Relaxed structures: Pmn21 Cu2MgSiS4(010) on F-43m GaSb(110)

3 cells of Cu2MgSiS4(010) on 5 of GaSb(110), with [001] along [001]; the film is strained by −0.7% and −4.1% in the plane and +2.7% along its normal. The learned potential PET-MAD placed the film on the substrate, for up to three pairs of terminations. DFT then relaxed up to 6 Å on each side of the interface, with the rest of the substrate held and the rest of the film rigid, and the same atoms of each slab alone.

The interface (36 Cu, 55 Ga, 18 Mg, 72 S, 55 Sb and 18 Si atoms), relaxed in r2SCAN+rVV10:
254
Lattice="0 6.1097 0 -21.6011 0 0 0 0 56" pbc="T T F"
Sb -19.446 1.736 7.087
Sb -15.126 1.736 7.087
Sb -10.806 1.736 7.087
Sb -6.486 1.736 7.087
Sb -2.166 1.736 7.087
Ga -17.288 0.458 7.867
Ga -12.968 0.458 7.867
Ga -8.648 0.458 7.867
Ga -4.328 0.458 7.867
Ga -0.007 0.458 7.867
Ga -19.436 3.026 9.424
Ga -15.116 3.026 9.424
Ga -10.796 3.026 9.424
Ga -6.476 3.026 9.424
Ga -2.155 3.026 9.424
Sb -21.598 4.568 9.552
Sb -17.278 4.568 9.552
Sb -12.958 4.568 9.552
Sb -8.637 4.568 9.552
Sb -4.317 4.568 9.552
Ga -21.598 0.015 11.695
Ga -17.278 0.015 11.695
Ga -12.958 0.015 11.695
Ga -8.637 0.015 11.695
Ga -4.317 0.015 11.695
Sb -19.438 1.552 11.659
Sb -15.118 1.552 11.659
Sb -10.797 1.552 11.659
Sb -6.477 1.552 11.659
Sb -2.157 1.552 11.659
Ga -19.441 3.055 13.841
Ga -15.121 3.055 13.841
Ga -10.8 3.055 13.841
Ga -6.48 3.055 13.841
Ga -2.16 3.055 13.841
Sb -17.281 4.582 13.841
Sb -12.961 4.582 13.841
Sb -8.64 4.582 13.841
Sb -4.32 4.582 13.841
Sb 0 4.582 13.841
Ga -17.281 0 16.001
Ga -12.961 0 16.001
Ga -8.64 0 16.001
Ga -4.32 0 16.001
Ga 0 0 16.001
Sb -19.441 1.527 16.001
Sb -15.121 1.527 16.001
Sb -10.8 1.527 16.001
Sb -6.48 1.527 16.001
Sb -2.16 1.527 16.001
Ga -19.441 3.055 18.161
Ga -15.121 3.055 18.161
Ga -10.8 3.055 18.161
Ga -6.48 3.055 18.161
Ga -2.16 3.055 18.161
Sb -17.281 4.582 18.161
Sb -12.961 4.582 18.161
Sb -8.64 4.582 18.161
Sb -4.32 4.582 18.161
Sb 0 4.582 18.161
Ga -17.281 0 20.321
Ga -12.961 0 20.321
Ga -8.64 0 20.321
Ga -4.32 0 20.321
Ga 0 0 20.321
Sb -19.441 1.527 20.321
Sb -15.121 1.527 20.321
Sb -10.8 1.527 20.321
Sb -6.48 1.527 20.321
Sb -2.16 1.527 20.321
Ga -19.441 3.055 22.481
Ga -15.121 3.055 22.481
Ga -10.8 3.055 22.481
Ga -6.48 3.055 22.481
Ga -2.16 3.055 22.481
Sb -17.281 4.582 22.481
Sb -12.961 4.582 22.481
Sb -8.64 4.582 22.481
Sb -4.32 4.582 22.481
Sb 0 4.582 22.481
Ga -8.652 0.018 24.634
Ga -4.31 0.019 24.629
Sb -19.454 1.5 24.634
Sb -15.105 1.502 24.631
Sb -6.484 1.525 24.609
Sb -2.158 1.533 24.642
Ga -17.281 6.096 24.637
Sb -10.792 1.554 24.658
Ga -12.94 6.102 24.651
Ga -0.011 6.087 24.654
Ga -6.478 3.091 26.713
Sb -17.283 4.415 26.712
Ga -19.485 2.948 26.841
Ga -15.068 2.97 26.822
Ga -2.199 3.023 26.823
Ga -10.75 3.068 26.837
Sb -12.942 4.54 26.805
Sb -0.015 4.508 26.798
Sb -8.613 4.645 26.831
Sb -4.322 4.597 26.789
Ga -17.28 0.241 28.405
Ga -12.897 0.144 28.798
Ga -0.077 0.127 28.766
Ga -4.418 0.223 28.778
Ga -8.512 0.284 28.85
Sb -6.408 1.893 29.026
Sb -19.429 1.544 29.077
Sb -15.151 1.578 29.056
Sb -2.188 1.636 29.061
Sb -10.778 1.676 29.076
S -12.216 4.892 31.01
S -0.938 4.881 31.026
S -8.288 4.97 31.055
S -4.849 4.991 31.059
Cu -11.827 2.671 31.197
Cu -1.34 2.664 31.243
S -19.228 4.863 31.25
S -15.539 4.877 31.225
Cu -4.958 2.744 31.257
Cu -19.218 2.613 31.396
Cu -15.522 2.625 31.377
Cu -8.409 2.802 31.553
S -21.11 1.624 32.227
S -13.643 1.628 32.228
Si -13.847 5.606 32.233
Si -6.569 5.655 32.189
Si -20.922 5.597 32.252
S -6.631 1.659 32.367
Mg -10.291 5.59 32.381
Mg -2.854 5.644 32.372
S -17.367 1.933 32.606
S -3.1 1.976 32.588
Mg -17.381 5.606 32.582
S -10.184 1.923 32.665
S -6.579 4.957 34.212
S -21.035 4.969 34.3
S -13.731 4.963 34.278
Mg -20.981 2.545 34.437
Mg -13.802 2.541 34.439
Si -17.382 2.55 34.65
Mg -6.593 2.563 34.585
Si -3.011 2.589 34.63
S -3.006 4.725 34.637
Si -10.19 2.571 34.691
S -10.163 4.705 34.656
S -17.378 4.673 34.8
Cu -19.27 5.669 35.571
Cu -15.483 5.662 35.575
Cu -11.997 5.693 35.589
Cu -8.305 5.661 35.575
Cu -4.853 5.678 35.573
Cu -1.181 5.703 35.596
S -19.069 1.807 35.725
S -15.703 1.8 35.733
S -11.878 1.833 35.744
S -1.327 1.846 35.71
S -8.529 1.799 35.775
S -4.652 1.817 35.761
S -19.301 4.893 37.743
S -15.458 4.881 37.744
S -12.1 4.893 37.743
S -8.258 4.881 37.744
S -4.9 4.893 37.743
S -1.058 4.881 37.744
Cu -19.145 2.64 37.87
Cu -15.655 2.619 37.877
Cu -11.944 2.64 37.87
Cu -8.455 2.619 37.877
Cu -4.744 2.64 37.87
Cu -1.255 2.619 37.877
S -20.989 1.648 38.756
S -13.788 1.648 38.756
S -6.588 1.648 38.756
Si -20.98 5.631 38.817
Si -13.779 5.631 38.817
Si -6.579 5.631 38.817
Mg -17.378 5.601 39.029
Mg -10.178 5.601 39.029
Mg -2.977 5.601 39.029
S -17.398 1.919 39.168
S -10.198 1.919 39.168
S -2.998 1.919 39.168
S -20.998 4.976 40.852
S -13.797 4.976 40.852
S -6.597 4.976 40.852
Mg -20.981 2.549 40.995
Mg -13.78 2.549 40.995
Mg -6.58 2.549 40.995
Si -17.382 2.574 41.203
Si -10.181 2.574 41.203
Si -2.981 2.574 41.203
S -17.389 4.701 41.268
S -10.189 4.701 41.268
S -2.989 4.701 41.268
Cu -19.257 5.679 42.143
Cu -12.057 5.679 42.143
Cu -4.857 5.679 42.143
Cu -15.543 5.691 42.154
Cu -8.343 5.691 42.154
Cu -1.143 5.691 42.154
S -19.06 1.829 42.278
S -15.704 1.833 42.277
S -11.86 1.829 42.278
S -8.504 1.833 42.277
S -4.66 1.829 42.278
S -1.303 1.833 42.277
S -19.283 4.865 44.276
S -15.499 4.869 44.279
S -12.082 4.865 44.276
S -8.299 4.869 44.279
S -4.882 4.865 44.276
S -1.099 4.869 44.279
Cu -19.091 2.61 44.451
Cu -15.678 2.614 44.453
Cu -11.89 2.61 44.451
Cu -8.478 2.614 44.453
Cu -4.69 2.61 44.451
Cu -1.278 2.614 44.453
S -20.987 1.628 45.255
S -13.787 1.628 45.255
S -6.587 1.628 45.255
Si -20.989 5.612 45.297
Si -13.789 5.612 45.297
Si -6.589 5.612 45.297
Mg -17.392 5.575 45.651
Mg -10.192 5.575 45.651
Mg -2.991 5.575 45.651
S -17.386 1.913 45.783
S -10.185 1.913 45.783
S -2.985 1.913 45.783
S -20.996 4.905 47.315
S -13.795 4.905 47.315
S -6.595 4.905 47.315
Mg -20.989 2.432 47.55
Mg -13.789 2.432 47.55
Mg -6.589 2.432 47.55
Si -17.39 2.551 47.858
Si -10.19 2.551 47.858
Si -2.989 2.551 47.858
S -17.395 4.703 47.957
S -10.195 4.703 47.957
S -2.994 4.703 47.957
Cu -19.235 5.957 48.142
Cu -15.558 5.959 48.14
Cu -12.034 5.957 48.142
Cu -8.358 5.959 48.14
Cu -4.834 5.957 48.142
Cu -1.157 5.959 48.14
S -19.084 1.881 48.936
S -15.697 1.883 48.936
S -11.884 1.881 48.936
S -8.496 1.883 48.936
S -4.683 1.881 48.936
S -1.296 1.883 48.936

The strained slab of Pmn21 Cu2MgSiS4(010) alone (36 Cu, 18 Mg, 72 S and 18 Si atoms), relaxed in r2SCAN+rVV10:
144
Lattice="0 6.1097 0 -21.6011 0 0 0 0 32" pbc="T T F"
S -19.279 4.933 7.077
S -15.489 4.933 7.076
S -12.08 4.934 7.077
S -8.289 4.934 7.077
S -4.879 4.934 7.077
S -1.088 4.934 7.077
Cu -19.154 2.877 7.838
Cu -15.616 2.876 7.836
Cu -11.953 2.878 7.837
Cu -8.417 2.878 7.836
Cu -4.753 2.878 7.838
Cu -1.216 2.877 7.836
S -20.986 1.644 8.05
S -13.784 1.644 8.05
S -6.585 1.645 8.051
Si -20.983 5.593 8.147
Si -13.785 5.593 8.148
Si -6.584 5.593 8.148
Mg -17.384 5.496 8.461
Mg -10.184 5.497 8.461
Mg -2.984 5.496 8.461
S -17.385 1.851 8.686
S -10.185 1.852 8.687
S -2.985 1.852 8.687
S -20.984 4.982 10.223
S -13.784 4.982 10.223
S -6.583 4.982 10.223
Mg -20.988 2.532 10.354
Mg -13.787 2.532 10.354
Mg -6.587 2.533 10.355
Si -17.385 2.554 10.713
Si -10.185 2.554 10.714
Si -2.985 2.554 10.714
S -17.383 4.679 10.744
S -10.183 4.679 10.743
S -2.982 4.68 10.743
Cu -19.266 5.672 11.565
Cu -15.5 5.668 11.571
Cu -12.065 5.672 11.565
Cu -8.3 5.668 11.571
Cu -4.865 5.673 11.565
Cu -1.099 5.668 11.571
S -19.098 1.814 11.726
S -15.676 1.811 11.728
S -11.897 1.814 11.726
S -8.476 1.811 11.728
S -4.697 1.815 11.726
S -1.275 1.811 11.728
S -19.298 4.888 13.733
S -15.456 4.876 13.735
S -12.098 4.888 13.733
S -8.255 4.876 13.735
S -4.897 4.888 13.733
S -1.055 4.876 13.735
Cu -19.142 2.636 13.86
Cu -15.653 2.614 13.867
Cu -11.942 2.636 13.86
Cu -8.452 2.614 13.867
Cu -4.741 2.636 13.86
Cu -1.252 2.614 13.867
S -20.986 1.643 14.747
S -13.786 1.643 14.747
S -6.585 1.643 14.747
Si -20.977 5.626 14.807
Si -13.777 5.626 14.807
Si -6.576 5.626 14.807
Mg -17.375 5.597 15.02
Mg -10.175 5.597 15.02
Mg -2.974 5.597 15.02
S -17.396 1.915 15.159
S -10.195 1.915 15.159
S -2.995 1.915 15.159
S -20.995 4.971 16.842
S -13.795 4.971 16.842
S -6.594 4.971 16.842
Mg -20.978 2.544 16.985
Mg -13.777 2.544 16.985
Mg -6.577 2.544 16.985
Si -17.379 2.57 17.193
Si -10.179 2.57 17.193
Si -2.978 2.57 17.193
S -17.387 4.696 17.258
S -10.186 4.696 17.258
S -2.986 4.696 17.258
Cu -19.255 5.675 18.133
Cu -15.541 5.686 18.144
Cu -12.054 5.675 18.133
Cu -8.34 5.686 18.144
Cu -4.854 5.675 18.133
Cu -1.14 5.686 18.144
S -19.057 1.825 18.268
S -15.701 1.829 18.267
S -11.857 1.825 18.268
S -8.501 1.829 18.267
S -4.657 1.825 18.268
S -1.301 1.829 18.267
S -19.28 4.861 20.267
S -15.496 4.864 20.269
S -12.08 4.861 20.267
S -8.296 4.864 20.269
S -4.879 4.861 20.267
S -1.096 4.864 20.269
Cu -19.088 2.606 20.441
Cu -15.675 2.61 20.443
Cu -11.887 2.606 20.441
Cu -8.475 2.61 20.443
Cu -4.687 2.606 20.441
Cu -1.275 2.61 20.443
S -20.985 1.623 21.245
S -13.784 1.623 21.245
S -6.584 1.623 21.245
Si -20.987 5.607 21.287
Si -13.786 5.607 21.287
Si -6.586 5.607 21.287
Mg -17.389 5.57 21.641
Mg -10.189 5.57 21.641
Mg -2.989 5.57 21.641
S -17.383 1.909 21.773
S -10.183 1.909 21.773
S -2.982 1.909 21.773
S -20.993 4.901 23.305
S -13.793 4.901 23.305
S -6.592 4.901 23.305
Mg -20.987 2.427 23.54
Mg -13.786 2.427 23.54
Mg -6.586 2.427 23.54
Si -17.387 2.546 23.848
Si -10.187 2.546 23.848
Si -2.987 2.546 23.848
S -17.392 4.699 23.948
S -10.192 4.699 23.948
S -2.991 4.699 23.948
Cu -19.232 5.952 24.133
Cu -15.555 5.954 24.131
Cu -12.032 5.952 24.133
Cu -8.355 5.954 24.131
Cu -4.831 5.952 24.133
Cu -1.155 5.954 24.131
S -19.081 1.876 24.926
S -15.694 1.878 24.926
S -11.881 1.876 24.926
S -8.493 1.878 24.926
S -4.681 1.876 24.926
S -1.293 1.878 24.926
